Relaxed crystal structures

Bi2O3 (Pnma), relaxed in r2SCAN:
{"group": "Pnma", "cell": {"a": 9.922, "b": 3.495, "c": 9.564}, "sites": [["Bi", "4c", 0.5006, 0.25, 0.176], ["Bi", "4c", 0.658, 0.75, 0.4726], ["O", "4c", 0.5916, 0.75, 0.0759], ["O", "4c", 0.6741, 0.25, 0.3181], ["O", "4c", 0.4553, 0.75, 0.395]]}

Bi2O3 (R-3m), relaxed in r2SCAN:
{"group": "R-3m", "cell": {"a": 3.631, "c": 22.778}, "sites": [["Bi", "6c", 0, 0, 0.4029], ["O", "3a", 0, 0, 0], ["O", "6c", 0, 0, 0.2256]]}

Bi2O3 (Cm), relaxed in r2SCAN:
{"group": "Cm", "cell": {"a": 13.524, "b": 7.731, "c": 6.055, "beta": 92.08}, "sites": [["Bi", "2a", 0.3333, 0, 0.5], ["Bi", "2a", 0.6623, 0, 0.0002], ["Bi", "2a", 0.1599, 0, 1.0186], ["Bi", "4b", 0.3947, 0.2452, 0.9963], ["Bi", "2a", 0.8196, 0, 0.4845], ["Bi", "4b", 0.5734, 0.2354, 0.5162], ["O", "2a", 0.1187, 0, 0.3657], ["O", "4b", 0.4317, 0.311, 0.3988], ["O", "2a", 0.8746, 0, 0.8753], ["O", "4b", 0.5597, 0.3059, 0.892], ["O", "2a", 0.4751, 0, 0.6708], ["O", "4b", 0.2837, 0.1946, 0.7164], ["O", "2a", 0.5594, 0, 0.2494], ["O", "4b", 0.2515, 0.3142, 0.1831]]}

Bi2O3 (P212121), relaxed in r2SCAN:
{"group": "P2_12_12_1", "cell": {"a": 5.94, "b": 3.799, "c": 14.001}, "sites": [["Bi", "4a", 0.2227, 0.3663, 0.4351], ["Bi", "4a", 0.7475, 0.2372, 0.8222], ["O", "4a", 0.0601, 0.2337, 0.6268], ["O", "4a", 0.1249, 0.2582, 0.029], ["O", "4a", 0.8617, 0.2027, 0.1878]]}
